Relaxed point defects in MgZn5O6 (Cm)

Each is one defect in a periodic cell, named by the atoms that it adds and removes. Nearby atoms may have rearranged, and its site needn't be the most stable one. Unless it was free, the lattice is the bulk crystal's, which may come from another functional.

One O vacancy (Mg6O35Zn30, charge +2), relaxed in r2SCAN:
71
Lattice="0 -9.6579 0 -8.3641 -4.829 0 3.7172 0 -10.5143" pbc="T T T"
O -1.867 -9.655 -8.565
O -4.628 -8.067 -8.551
O 0.941 -8.02 -8.573
O -1.855 -6.441 -8.55
O -4.624 -4.814 -8.564
O 0.933 -4.838 -8.567
O -1.869 -3.225 -8.558
O 0.939 -1.602 -8.54
Zn 0.001 -9.644 -7.888
Zn -2.767 -8.031 -7.867
Zn -5.558 -6.44 -7.888
Zn -0.019 -6.439 -7.871
Zn -2.772 -4.853 -7.865
Zn 0.004 -3.212 -7.886
Zn 2.615 -8.356 -7.754
Zn -2.413 -11.268 -7.734
Zn 2.596 -4.513 -7.732
O -5.578 -12.896 -5.896
O -2.795 -11.263 -5.889
O -5.565 -9.67 -5.889
O 0.017 -9.659 -5.926
O -2.799 -8.068 -5.915
O -5.583 -6.425 -5.93
O -0.006 -6.429 -5.916
O -2.774 -4.835 -5.914
O -0.003 -3.232 -5.922
Zn -0.938 -8.049 -5.265
Zn -3.718 -6.446 -5.266
Mg -0.931 -4.832 -5.254
Mg -3.712 -9.654 -5.24
Zn -6.516 -8.014 -5.223
Zn 1.834 -6.451 -5.241
Mg -6.516 -4.856 -5.214
Zn -3.701 -3.25 -5.232
Zn -0.888 -1.609 -5.206
O -6.502 -11.273 -3.275
O -3.716 -9.659 -3.297
O -6.488 -8.036 -3.28
O -0.918 -8.05 -3.287
O -3.729 -6.435 -3.299
O -6.504 -4.848 -3.281
O -0.918 -4.827 -3.296
O -3.717 -3.223 -3.28
O -0.919 -1.612 -3.263
Zn -7.416 -12.907 -2.657
Zn -1.878 -6.439 -2.696
Zn 0.941 -4.805 -2.671
Zn -4.627 -11.267 -2.619
Zn -1.872 -9.659 -2.626
Zn -4.622 -8.051 -2.619
Zn -7.427 -6.447 -2.588
Zn -4.654 -4.832 -2.618
Zn -1.858 -3.224 -2.619
O -1.838 -9.658 -0.651
O -7.417 -9.646 -0.656
O -1.872 -6.423 -0.674
O -7.427 -12.897 -0.643
O -4.652 -11.249 -0.646
O -4.652 -8.059 -0.649
O -7.44 -6.429 -0.627
O -4.635 -4.833 -0.649
O -1.868 -3.235 -0.644
Zn 0.003 -6.438 -0.453
Zn -2.792 -8.06 -0.054
Zn -2.787 -11.265 -0.022
Mg -5.57 -9.654 -0.015
Zn -5.574 -6.441 -0.013
Mg -2.795 -4.828 -0.018
Zn -5.547 -3.218 -0.036
Zn -0.014 -3.207 -0.027
Mg 0 -0.004 -0.012

One Mg vacancy (Mg5O36Zn30, charge -2), relaxed in r2SCAN:
71
Lattice="0 -9.6579 0 -8.3641 -4.829 0 3.7172 0 -10.5143" pbc="T T T"
O -1.868 -9.658 -8.554
O 0.928 -4.83 -8.567
O -4.657 -11.256 -8.536
O -4.658 -8.06 -8.536
O 0.926 -8.039 -8.534
O -1.841 -6.439 -8.529
O -1.839 -3.222 -8.53
O 0.922 -1.621 -8.533
O -4.639 -4.83 -8.348
Zn -5.556 -12.902 -7.919
Zn -2.796 -11.285 -7.903
Zn -0.006 -9.659 -7.915
Zn -2.798 -8.036 -7.903
Zn -5.56 -6.416 -7.919
Zn 0.01 -6.44 -7.889
Zn -2.811 -4.831 -7.898
Zn 2.773 -4.83 -7.892
Zn 0.01 -3.225 -7.889
O -5.59 -12.872 -5.897
O -2.799 -11.256 -5.924
O -5.563 -9.659 -5.926
O 0.008 -9.659 -5.936
O -2.801 -8.061 -5.923
O -5.591 -6.446 -5.897
O -0.005 -6.421 -5.914
O -2.753 -4.831 -5.872
O -0.003 -3.242 -5.914
Zn -6.501 -11.264 -5.259
Zn -0.932 -11.272 -5.285
Mg -3.723 -9.66 -5.269
Mg 1.861 -9.659 -5.296
Zn -6.5 -8.055 -5.258
Zn -0.935 -8.049 -5.282
Zn -3.73 -6.433 -5.268
Zn -3.728 -3.228 -5.27
Mg -0.919 -4.831 -5.241
O -6.493 -11.257 -3.304
O -3.716 -9.66 -3.33
O -6.495 -8.062 -3.302
O -0.924 -8.05 -3.326
O -3.709 -6.446 -3.286
O -6.492 -4.827 -3.349
O -0.91 -4.832 -3.289
O -3.706 -3.213 -3.288
O -0.919 -1.615 -3.329
Zn -7.436 -12.91 -2.592
Zn -4.638 -11.257 -2.592
Zn -7.42 -9.664 -2.572
Zn -1.834 -9.667 -2.592
Zn -4.638 -8.068 -2.594
Zn -1.839 -6.456 -2.619
Zn -7.431 -6.409 -2.592
Zn -4.661 -4.83 -2.627
Zn -1.836 -3.21 -2.62
O -7.36 -12.755 -0.717
O -1.987 -9.659 -0.715
O -7.36 -6.55 -0.715
O -1.873 -6.414 -0.658
O -4.617 -4.832 -0.664
O -1.874 -3.244 -0.657
O -4.646 -11.262 -0.633
O -7.436 -9.654 -0.621
O -4.645 -8.059 -0.636
Zn -2.746 -11.239 -0.013
Mg -5.58 -9.659 -0.007
Zn -2.745 -8.078 -0.014
Zn 0.001 -6.49 -0.013
Zn -5.612 -6.422 -0.01
Mg -2.789 -4.829 -0.01
Zn -5.616 -3.245 -0.011
Zn -0.001 -3.159 -0.014

One Mg vacancy (Mg5O36Zn30, charge -1, atomic moments summing to 0.9 μB), relaxed in r2SCAN:
71
Lattice="0 -9.6579 0 -8.3641 -4.829 0 3.7172 0 -10.5143" pbc="T T T"
O -1.869 -9.66 -8.555
O 0.927 -4.83 -8.567
O -4.656 -11.263 -8.543
O -4.655 -8.057 -8.542
O 0.924 -8.044 -8.536
O -1.843 -6.439 -8.536
O -1.844 -3.221 -8.542
O 0.924 -1.617 -8.539
O -4.64 -4.83 -8.379
Zn -5.563 -12.906 -7.908
Zn -2.794 -11.283 -7.889
Zn -0.012 -9.66 -7.892
Zn -2.793 -8.039 -7.89
Zn -5.559 -6.416 -7.904
Zn 0.009 -6.439 -7.884
Zn -2.813 -4.833 -7.895
Zn 2.772 -4.831 -7.89
Zn 0.009 -3.226 -7.886
O -5.59 -12.875 -5.896
O -2.8 -11.258 -5.916
O -5.565 -9.661 -5.923
O 0.007 -9.661 -5.919
O -2.8 -8.061 -5.914
O -5.592 -6.447 -5.895
O -0.006 -6.424 -5.911
O -2.758 -4.832 -5.882
O -0.008 -3.24 -5.914
Zn -0.935 -11.273 -5.275
Mg -3.723 -9.659 -5.269
Mg 1.861 -9.661 -5.288
Zn -0.935 -8.049 -5.277
Zn -3.729 -6.433 -5.269
Zn 1.86 -6.437 -5.265
Zn -3.727 -3.231 -5.269
Zn 1.857 -3.227 -5.265
Mg -0.923 -4.832 -5.247
O -6.491 -11.256 -3.295
O -3.71 -9.658 -3.322
O -6.495 -8.055 -3.297
O -0.917 -8.048 -3.309
O -3.709 -6.441 -3.284
O -6.497 -4.826 -3.334
O -0.915 -4.831 -3.291
O -3.707 -3.218 -3.284
O -0.918 -1.611 -3.311
Zn -7.425 -12.895 -2.626
Zn -4.626 -11.258 -2.615
Zn -7.429 -9.654 -2.602
Zn -1.835 -9.659 -2.608
Zn -4.632 -8.06 -2.61
Zn -7.428 -6.414 -2.61
Zn -1.843 -6.449 -2.624
Zn -4.66 -4.831 -2.628
Zn -1.838 -3.211 -2.623
O -7.348 -12.736 -0.728
O -2.002 -9.66 -0.719
O -7.353 -6.568 -0.719
O -1.868 -6.421 -0.655
O -4.627 -4.831 -0.658
O -1.87 -3.241 -0.654
O -4.642 -11.267 -0.644
O -7.439 -9.659 -0.636
O -4.643 -8.06 -0.643
Mg -5.577 -9.658 -0.002
Zn -2.754 -8.069 -0.005
Zn -0.009 -6.473 -0.004
Zn -5.596 -6.43 -0.005
Mg -2.79 -4.832 -0.006
Zn -5.592 -3.241 -0.004
Zn -0.006 -3.174 -0.005
Zn -2.746 -1.592 -0.003

One Zn vacancy (Mg6O36Zn29, charge -2), relaxed in r2SCAN:
71
Lattice="0 -9.6579 0 -8.3641 -4.829 0 3.7172 0 -10.5143" pbc="T T T"
Zn 0.936 -11.255 -10.512
Mg -1.863 -9.65 -10.494
Mg 3.705 -9.639 -10.502
Zn -4.628 -8.039 -10.46
Zn 0.95 -8.041 -10.487
Zn 3.71 -6.457 -10.495
Zn -1.869 -6.443 -10.492
Mg 0.931 -4.836 -10.508
O -4.572 -11.151 -8.613
O 0.797 -8.051 -8.607
O -4.571 -4.971 -8.632
O 0.918 -4.823 -8.559
O -1.842 -3.214 -8.552
O -1.847 -9.662 -8.542
O -4.66 -8.062 -8.504
O -1.857 -6.426 -8.53
O 0.925 -1.625 -8.544
Zn -2.829 -11.283 -7.888
Zn 0.036 -9.629 -7.891
Zn -2.783 -8.048 -7.897
Zn 0.039 -6.476 -7.892
Zn -5.559 -6.389 -7.89
Zn 2.778 -4.901 -7.886
Zn -2.856 -4.799 -7.888
Zn 0.004 -3.226 -7.888
O -2.781 -11.251 -5.897
O 0.01 -9.668 -5.9
O -5.577 -9.646 -5.901
O -2.8 -8.062 -5.904
O -5.591 -6.433 -5.899
O -0.015 -6.408 -5.903
O -2.758 -4.822 -5.899
O -0.011 -3.227 -5.908
O -5.574 -12.885 -5.678
Zn -3.741 -12.874 -5.28
Zn -0.934 -11.265 -5.267
Mg -3.731 -9.665 -5.279
Mg 1.868 -9.643 -5.283
Zn -0.923 -8.043 -5.305
Zn 1.872 -6.466 -5.298
Zn -3.722 -6.423 -5.297
Mg -0.928 -4.821 -5.263
Zn 1.855 -3.217 -5.279
O -6.52 -11.237 -3.268
O -3.723 -9.656 -3.317
O -6.509 -8.047 -3.303
O -0.93 -8.048 -3.314
O -3.721 -6.438 -3.307
O -6.512 -4.851 -3.296
O -0.934 -4.822 -3.306
O -0.928 -1.609 -3.285
O -3.686 -3.217 -3.241
Zn -7.417 -12.875 -2.661
Zn -4.658 -11.274 -2.635
Zn -1.873 -9.654 -2.636
Zn -4.651 -8.047 -2.627
Zn -7.429 -6.447 -2.622
Zn -1.858 -6.442 -2.639
Zn -4.66 -4.824 -2.633
Zn 0.912 -4.816 -2.616
Zn -1.838 -3.217 -2.595
O -7.439 -12.891 -0.696
O -4.653 -11.247 -0.654
O -1.851 -9.658 -0.685
O -7.419 -9.634 -0.666
O -4.665 -8.057 -0.677
O -7.444 -6.426 -0.672
O -1.868 -6.416 -0.688
O -4.634 -4.829 -0.655
O -1.852 -3.232 -0.627
Zn -5.594 -12.874 -0.007

One Zn vacancy (Mg6O36Zn29, charge -1, atomic moments summing to 0.9 μB), relaxed in r2SCAN:
71
Lattice="0 -9.6579 0 -8.3641 -4.829 0 3.7172 0 -10.5143" pbc="T T T"
Mg -1.861 -9.652 -10.505
Mg 3.703 -9.639 -10.51
Zn -4.633 -8.03 -10.498
Zn 0.937 -8.04 -10.509
O -4.561 -11.126 -8.618
O 0.784 -8.053 -8.61
O -4.552 -4.986 -8.62
O 0.927 -4.828 -8.557
O -1.851 -9.666 -8.537
O -4.655 -8.063 -8.521
O -1.849 -6.438 -8.542
O -1.848 -3.217 -8.544
O 0.93 -1.62 -8.544
Zn -2.809 -11.288 -7.877
Zn 0.033 -9.64 -7.88
Zn -2.778 -8.042 -7.886
Zn 0.03 -6.465 -7.884
Zn -5.563 -6.399 -7.882
Zn 2.771 -4.875 -7.875
Zn -2.822 -4.82 -7.88
Zn 0.008 -3.225 -7.883
O -2.788 -11.251 -5.907
O 0.006 -9.664 -5.907
O -5.576 -9.65 -5.909
O -2.8 -8.061 -5.905
O -5.589 -6.435 -5.908
O -0.013 -6.414 -5.907
O -2.76 -4.826 -5.903
O -0.011 -3.229 -5.912
O -5.577 -12.886 -5.717
Zn -3.745 -12.879 -5.28
Zn -0.937 -11.267 -5.269
Mg -3.731 -9.663 -5.266
Mg 1.865 -9.645 -5.277
Zn -0.926 -8.043 -5.278
Zn 1.87 -6.471 -5.288
Zn -3.723 -6.425 -5.278
Mg -0.928 -4.824 -5.258
Zn 1.853 -3.219 -5.271
O -6.517 -11.244 -3.269
O -3.723 -9.657 -3.307
O -6.507 -8.047 -3.297
O -0.928 -8.048 -3.295
O -3.72 -6.436 -3.295
O -6.512 -4.843 -3.296
O -0.932 -4.825 -3.302
O -3.689 -3.217 -3.255
O -0.93 -1.606 -3.291
Zn -7.417 -12.876 -2.645
Zn -4.654 -11.277 -2.634
Zn -1.874 -9.657 -2.63
Zn -4.648 -8.047 -2.629
Zn -7.43 -6.442 -2.633
Zn -1.858 -6.44 -2.634
Zn -4.661 -4.821 -2.634
Zn 0.914 -4.821 -2.624
Zn -1.839 -3.217 -2.609
O -7.444 -12.881 -0.672
O -4.656 -11.251 -0.65
O -1.854 -9.655 -0.671
O -7.422 -9.637 -0.662
O -4.665 -8.056 -0.67
O -7.447 -6.421 -0.674
O -1.87 -6.418 -0.672
O -4.638 -4.825 -0.654
O -1.855 -3.231 -0.635
Zn -5.59 -12.875 -0.008
Zn -2.786 -11.259 -0.007
Zn -5.589 -6.437 -0.004
Zn -0.009 -6.44 -0.011
Mg -2.793 -4.83 0

One interstitial O atom (Mg6O37Zn30, charge -2), loosely relaxed in r2SCAN:
73
Lattice="0 -9.6579 0 -8.3641 -4.829 0 3.7172 0 -10.5143" pbc="T T T"
Zn 0.97 -8.045 -10.479
Zn 3.706 -6.463 -10.507
Zn -1.868 -6.399 -10.493
Mg -4.633 -4.823 -10.488
Zn -1.869 -3.255 -10.489
Zn 3.706 -3.182 -10.495
Zn 0.978 -1.611 -10.466
O -1.843 -9.648 -8.591
O 0.933 -4.821 -8.597
O -4.64 -11.292 -8.516
O -4.643 -8.014 -8.505
O 0.962 -8.047 -8.487
O -1.881 -6.386 -8.508
O -4.611 -4.828 -8.542
O -1.881 -3.264 -8.499
O 0.97 -1.599 -8.471
Zn 2.791 -4.828 -7.953
Zn -5.546 -12.895 -7.865
Zn -2.752 -11.26 -7.943
Zn -0.02 -9.654 -7.886
Zn -2.754 -8.044 -7.937
Zn -0.008 -6.43 -7.925
Zn -0.008 -3.215 -7.921
Zn -5.544 -6.414 -7.843
Zn -2.802 -4.827 -7.758
O -2.768 -11.278 -5.973
O -5.55 -9.655 -5.988
O -2.767 -8.032 -5.968
O -0.027 -6.408 -5.965
O -0.027 -3.239 -5.958
O -5.538 -12.924 -5.92
O 0.022 -9.651 -5.901
O -5.543 -6.388 -5.901
O -2.766 -4.827 -5.798
Mg -3.683 -9.655 -5.369
Zn 1.867 -6.447 -5.365
Zn -0.92 -8.028 -5.254
Zn 1.863 -3.211 -5.35
Zn -0.922 -1.617 -5.257
Zn -3.707 -12.838 -5.203
Zn -3.706 -6.475 -5.2
Mg -6.498 -4.822 -5.225
Mg -0.892 -4.826 -5.214
O -6.604 -11.446 -3.488
O -3.498 -9.663 -3.503
O -6.593 -7.871 -3.471
O -0.926 -8.043 -3.287
O -6.487 -4.828 -3.282
O -0.868 -4.828 -3.255
O -0.921 -1.616 -3.291
O -3.712 -6.47 -3.232
O -3.717 -3.185 -3.232
Zn -7.434 -12.899 -2.614
Zn -4.671 -11.193 -2.637
Zn -7.326 -9.66 -2.614
Zn -1.844 -9.661 -2.608
Zn -4.67 -8.131 -2.616
Zn -7.433 -6.417 -2.61
Zn -1.828 -6.441 -2.612
Zn -4.651 -4.832 -2.62
Zn -1.827 -3.216 -2.612
O -5.552 -9.674 -2.002
O -4.629 -4.826 -0.659
O -7.445 -12.906 -0.638
O -1.811 -9.657 -0.625
O -7.447 -6.4 -0.635
O -1.859 -6.426 -0.647
O -1.855 -3.225 -0.647
O -4.569 -7.922 -0.451
O -4.562 -11.392 -0.405
O -7.567 -9.649 -0.45
Mg -5.563 -9.662 -0.118
Mg -2.786 -4.824 -0.037

One interstitial O atom (Mg6O37Zn30, charge -1, atomic moments summing to 0.9 μB), relaxed in r2SCAN:
73
Lattice="0 -9.6579 0 -8.3641 -4.829 0 3.7172 0 -10.5143" pbc="T T T"
Zn 0.958 -8.053 -10.499
Zn 3.687 -6.481 -10.472
Mg -4.644 -4.842 -10.481
Zn -1.866 -3.274 -10.48
Zn 3.699 -3.207 -10.502
Zn 0.96 -1.619 -10.488
O -1.84 -9.661 -8.606
O 0.935 -4.821 -8.572
O -4.649 -11.288 -8.492
O -4.641 -8.035 -8.519
O 0.951 -8.047 -8.516
O -1.852 -6.417 -8.539
O -4.621 -4.829 -8.536
O -1.864 -3.25 -8.503
O 0.957 -1.605 -8.504
Zn -2.76 -11.263 -7.919
Zn -0.014 -9.657 -7.887
Zn -2.754 -8.057 -7.936
Zn -5.551 -6.429 -7.865
Zn 0.01 -6.43 -7.889
Zn 2.783 -4.827 -7.901
Zn 0.004 -3.216 -7.888
Zn -5.56 -12.9 -7.848
Zn -2.788 -4.844 -7.817
O -2.767 -11.259 -5.951
O -2.758 -8.037 -5.969
O -5.555 -12.9 -5.895
O -5.55 -9.649 -5.932
O 0.026 -9.649 -5.908
O -5.544 -6.391 -5.916
O -0.008 -6.407 -5.928
O -2.763 -4.824 -5.853
O -0.012 -3.229 -5.927
Mg -3.678 -9.642 -5.339
Zn -0.915 -8.033 -5.258
Zn 1.867 -6.435 -5.304
Zn 1.868 -3.196 -5.321
Zn -0.918 -1.606 -5.259
Zn -3.697 -12.846 -5.242
Zn -3.695 -6.461 -5.245
Mg -6.496 -4.825 -5.234
Mg -0.906 -4.819 -5.233
O -6.568 -11.39 -3.382
O -3.526 -9.612 -3.446
O -6.555 -7.87 -3.419
O -0.9 -8.028 -3.287
O -3.711 -6.463 -3.264
O -6.486 -4.809 -3.284
O -0.887 -4.818 -3.273
O -3.709 -3.185 -3.264
O -0.919 -1.605 -3.29
Zn -7.429 -12.899 -2.576
Zn -4.63 -11.222 -2.604
Zn -7.395 -9.642 -2.593
Zn -1.82 -9.645 -2.612
Zn -4.655 -8.092 -2.648
Zn -7.437 -6.396 -2.604
Zn -1.83 -6.436 -2.614
Zn -4.643 -4.824 -2.627
Zn -1.833 -3.206 -2.616
O -5.558 -9.645 -2.028
O -4.623 -4.841 -0.663
O -1.863 -3.233 -0.653
O -7.448 -12.914 -0.611
O -1.824 -9.664 -0.635
O -4.589 -7.966 -0.568
O -7.447 -6.42 -0.633
O -1.87 -6.433 -0.648
O -4.587 -11.398 -0.509
O -7.568 -9.683 -0.509
Mg -5.583 -9.686 -0.101
Zn -5.581 -6.418 -0.003
Mg -2.785 -4.829 -0.015

One interstitial Mg atom (Mg7O36Zn30, charge +2), loosely relaxed in r2SCAN:
73
Lattice="0 -9.6579 0 -8.3641 -4.829 0 3.7172 0 -10.5143" pbc="T T T"
Mg -1.855 -9.66 -10.501
Zn -1.822 -6.437 -10.463
Zn 3.695 -6.41 -10.511
Zn 3.694 -3.255 -10.509
Zn -1.823 -3.221 -10.461
Zn 0.921 -8.014 -10.447
Mg -4.636 -4.829 -10.439
Zn 0.924 -1.646 -10.45
O -4.654 -11.251 -8.558
O -4.653 -8.064 -8.558
O 0.939 -4.828 -8.604
O -1.844 -9.659 -8.536
O 0.929 -8.054 -8.481
O -1.843 -6.439 -8.503
O -4.638 -4.829 -8.496
O -1.843 -3.22 -8.501
O 0.931 -1.605 -8.483
Zn -5.55 -12.853 -7.891
Zn -2.807 -11.266 -7.919
Zn -0.014 -9.661 -7.853
Zn -2.806 -8.054 -7.921
Zn -5.55 -6.465 -7.889
Zn 0.028 -6.407 -7.895
Zn 2.767 -4.829 -7.888
Zn 0.029 -3.252 -7.894
Zn -2.785 -4.831 -7.848
O -5.542 -12.852 -5.919
O -2.827 -11.243 -5.931
O -5.557 -9.657 -5.929
O -2.828 -8.067 -5.933
O -5.539 -6.463 -5.917
O 0.043 -6.385 -5.914
O -2.748 -4.827 -5.881
O 0.046 -3.274 -5.913
O 0.021 -9.659 -5.794
Zn -1.026 -7.855 -5.425
Mg -6.341 -4.828 -5.38
Zn -1.024 -1.804 -5.426
Zn -6.462 -11.252 -5.274
Mg -3.738 -9.655 -5.267
Zn -6.461 -8.063 -5.271
Zn -3.695 -6.429 -5.265
Zn -3.697 -3.225 -5.266
Mg -0.909 -4.829 -5.246
Mg -0.058 -9.662 -3.887
O -6.478 -11.232 -3.302
O -3.766 -9.654 -3.31
O -6.478 -8.083 -3.299
O -0.917 -8.096 -3.287
O -3.736 -6.43 -3.294
O -6.597 -4.82 -3.332
O -0.937 -4.831 -3.295
O -3.735 -3.227 -3.295
O -0.914 -1.569 -3.284
Zn -4.635 -11.289 -2.594
Zn -4.639 -8.025 -2.592
Zn -1.879 -6.435 -2.634
Zn -4.678 -4.829 -2.628
Zn 0.905 -4.833 -2.624
Zn -1.88 -3.229 -2.634
Zn -7.323 -12.683 -2.442
Zn -2.125 -9.652 -2.39
Zn -7.344 -6.647 -2.435
O -7.412 -9.66 -0.668
O -1.869 -6.44 -0.678
O -4.657 -4.829 -0.674
O -1.87 -3.222 -0.676
O -7.431 -12.888 -0.57
O -4.64 -11.258 -0.636
O -4.641 -8.06 -0.634
O -7.432 -6.429 -0.566
O -1.846 -9.658 -0.536
Mg -2.796 -4.831 -0.042

One interstitial Zn atom (Mg6O36Zn31, charge +2), relaxed in r2SCAN:
73
Lattice="0 -9.6579 0 -8.3641 -4.829 0 3.7172 0 -10.5143" pbc="T T T"
Zn 0.927 -8.02 -10.46
Zn -1.822 -6.451 -10.499
Mg -4.627 -4.845 -10.474
Zn -1.825 -3.223 -10.496
Zn 0.928 -1.647 -10.462
O -4.648 -11.262 -8.568
O -1.84 -9.667 -8.563
O -4.647 -8.072 -8.568
O 0.947 -4.834 -8.603
O 0.944 -8.059 -8.496
O -1.83 -6.451 -8.538
O -4.62 -4.844 -8.532
O -1.835 -3.228 -8.535
O 0.941 -1.612 -8.499
Zn -5.532 -12.877 -7.916
Zn -2.797 -11.276 -7.946
Zn -0.006 -9.665 -7.911
Zn -2.796 -8.059 -7.948
Zn -5.539 -6.466 -7.908
Zn 0.036 -6.417 -7.912
Zn -2.769 -4.844 -7.88
Zn 2.777 -4.839 -7.895
Zn 0.032 -3.253 -7.914
O -2.819 -11.261 -5.956
O -2.817 -8.074 -5.957
O -5.528 -12.873 -5.944
O -5.547 -9.667 -5.941
O -5.527 -6.465 -5.938
O 0.049 -6.4 -5.933
O -2.736 -4.84 -5.907
O 0.05 -3.282 -5.934
O 0.037 -9.671 -5.848
Zn -1.01 -1.799 -5.454
Zn -1.009 -7.884 -5.445
Mg -6.345 -4.839 -5.389
Zn -6.45 -11.272 -5.309
Mg -3.723 -9.666 -5.294
Zn -6.453 -8.066 -5.305
Zn -3.685 -6.438 -5.275
Mg -0.899 -4.841 -5.262
Zn -3.688 -3.244 -5.276
Zn -0.073 -9.672 -3.893
O -6.558 -4.838 -3.35
O -6.475 -11.246 -3.332
O -3.749 -9.668 -3.338
O -6.466 -8.099 -3.33
O -0.929 -8.069 -3.293
O -3.722 -6.439 -3.302
O -0.921 -4.843 -3.31
O -3.725 -3.24 -3.304
O -0.924 -1.619 -3.288
Zn -4.631 -11.295 -2.627
Zn -4.625 -8.045 -2.624
Zn -1.879 -6.418 -2.624
Zn -4.651 -4.842 -2.625
Zn 0.92 -4.842 -2.632
Zn -1.883 -3.276 -2.625
Zn -7.328 -12.704 -2.48
Zn -7.332 -6.65 -2.479
Zn -2.108 -9.676 -2.418
O -4.63 -11.264 -0.666
O -7.409 -9.673 -0.677
O -4.63 -8.072 -0.662
O -1.865 -6.442 -0.675
O -4.646 -4.836 -0.68
O -1.866 -3.232 -0.675
O -7.43 -12.9 -0.602
O -1.842 -9.663 -0.558
O -7.428 -6.447 -0.603
Mg -5.565 -9.669 -0.012
Zn -0.014 -6.425 -0.004
Mg -2.791 -4.838 -0.033
Zn -0.014 -3.264 -0.004

One interstitial Zn atom (Mg6O36Zn31, charge +1, atomic moments summing to 0.6 μB), relaxed in r2SCAN:
73
Lattice="0 -9.6579 0 -8.3641 -4.829 0 3.7172 0 -10.5143" pbc="T T T"
Zn 0.924 -8.022 -10.473
Zn -1.824 -6.453 -10.507
Mg -4.631 -4.844 -10.488
Zn -1.826 -3.228 -10.506
Zn 0.924 -1.647 -10.474
O -4.647 -11.261 -8.571
O -1.84 -9.669 -8.57
O -4.645 -8.075 -8.57
O 0.946 -4.834 -8.596
O 0.942 -8.058 -8.506
O -1.832 -6.452 -8.542
O -4.621 -4.845 -8.543
O -1.836 -3.231 -8.54
O 0.94 -1.616 -8.508
Zn -5.534 -12.878 -7.924
Zn -2.795 -11.278 -7.945
Zn -0.004 -9.668 -7.909
Zn -2.793 -8.062 -7.946
Zn -5.541 -6.467 -7.917
Zn 0.034 -6.421 -7.908
Zn -2.772 -4.846 -7.883
Zn 2.778 -4.841 -7.889
Zn 0.029 -3.251 -7.907
O -5.525 -12.871 -5.957
O -2.817 -11.262 -5.962
O -2.816 -8.077 -5.964
O -5.542 -9.668 -5.937
O 0.052 -9.669 -5.866
O -5.525 -6.471 -5.949
O 0.047 -6.393 -5.937
O -2.74 -4.845 -5.913
O 0.046 -3.285 -5.935
Zn -1.004 -7.887 -5.426
Mg -6.338 -4.84 -5.39
Zn -1.004 -1.791 -5.424
Zn -6.453 -11.276 -5.297
Mg -3.716 -9.669 -5.284
Zn -6.458 -8.067 -5.291
Zn -3.685 -6.448 -5.269
Mg -0.904 -4.84 -5.256
Zn -3.685 -3.242 -5.273
Zn -0.07 -9.668 -3.893
O -6.54 -4.835 -3.362
O -6.471 -11.238 -3.324
O -3.747 -9.667 -3.33
O -6.464 -8.099 -3.32
O -0.93 -8.045 -3.292
O -3.725 -6.439 -3.3
O -0.924 -4.84 -3.308
O -3.726 -3.241 -3.303
O -0.929 -1.632 -3.284
Zn -4.627 -11.293 -2.627
Zn -4.622 -8.047 -2.622
Zn -1.881 -6.415 -2.621
Zn -4.655 -4.84 -2.627
Zn 0.916 -4.839 -2.63
Zn -1.883 -3.271 -2.622
Zn -7.333 -12.711 -2.487
Zn -7.334 -6.629 -2.489
Zn -2.082 -9.669 -2.43
O -4.637 -11.265 -0.66
O -7.411 -9.673 -0.669
O -4.637 -8.076 -0.656
O -1.871 -6.435 -0.664
O -4.642 -4.84 -0.673
O -1.87 -3.239 -0.663
O -7.43 -12.897 -0.596
O -1.849 -9.664 -0.552
O -7.427 -6.447 -0.597
Mg -5.569 -9.671 -0.015
Zn -0.016 -6.427 -0.011
Mg -2.795 -4.838 -0.023
Zn -0.015 -3.261 -0.01

O in place of one Mg atom (Mg5O37Zn30, charge +2), loosely relaxed in r2SCAN:
72
Lattice="0 -9.6579 0 -8.3641 -4.829 0 3.7172 0 -10.5143" pbc="T T T"
Zn 0.908 -1.648 -10.505
Zn -1.673 -6.429 -10.446
Zn 3.597 -3.347 -10.436
O -4.629 -11.269 -8.558
O -1.847 -9.673 -8.563
O 0.94 -8.075 -8.565
O 0.948 -4.853 -8.558
O -4.637 -8.073 -8.52
O -1.85 -6.461 -8.537
O -4.593 -4.861 -8.472
O -1.82 -3.227 -8.546
O 0.957 -1.628 -8.542
Zn -2.764 -11.286 -7.885
Zn 0 -9.684 -7.884
Zn -2.765 -8.083 -7.863
Zn 2.804 -8.055 -7.947
Zn -5.559 -6.46 -7.872
Zn 0.037 -6.465 -7.873
Zn -2.734 -4.825 -7.882
Zn 0.038 -3.24 -7.872
Zn -5.58 -9.695 -7.836
O -5.565 -12.898 -5.969
O -2.794 -11.269 -5.917
O -5.557 -9.67 -5.882
O 0.024 -9.681 -5.918
O -2.789 -8.068 -5.908
O -5.564 -6.443 -5.904
O 0.008 -6.446 -5.918
O -2.76 -4.832 -5.925
O 0.017 -3.242 -5.9
Zn -6.494 -11.296 -5.277
Mg -3.703 -9.668 -5.252
Zn -6.486 -8.057 -5.262
Zn -0.919 -8.069 -5.287
Zn -3.691 -6.438 -5.267
Mg -6.488 -4.826 -5.289
Mg -0.912 -4.845 -5.256
Zn -3.717 -3.231 -5.274
Zn -0.936 -1.628 -5.299
O -6.5 -11.246 -3.303
O -3.718 -9.647 -3.286
O -0.922 -8.051 -3.312
O -3.71 -6.423 -3.287
O -6.51 -4.804 -3.311
O -0.932 -4.83 -3.297
O -3.733 -3.21 -3.299
O -0.95 -1.616 -3.288
O -6.511 -8.019 -3.239
Zn 0.905 -1.566 -2.824
Zn -1.858 -9.638 -2.659
Zn -4.645 -11.26 -2.622
Zn -4.622 -8.025 -2.633
Zn 0.918 -8.022 -2.635
Zn -1.844 -6.447 -2.631
Zn -4.657 -4.82 -2.637
Zn 0.907 -4.827 -2.626
Zn -1.878 -3.238 -2.634
O -7.341 -12.707 -0.74
O -4.651 -11.259 -0.659
O -1.946 -9.717 -0.721
O -7.432 -9.603 -0.654
O -4.66 -8.053 -0.651
O -1.879 -6.441 -0.657
O -4.653 -4.829 -0.663
O -1.891 -3.251 -0.661
O -7.7 -6.207 -0.476
Zn -5.591 -12.877 0.001
Mg -5.582 -9.667 -0.002
Zn -2.748 -8.078 -0.014
Zn -0.021 -6.441 -0.012
Mg -2.802 -4.848 -0.002
O 0 -0.35 -0.002
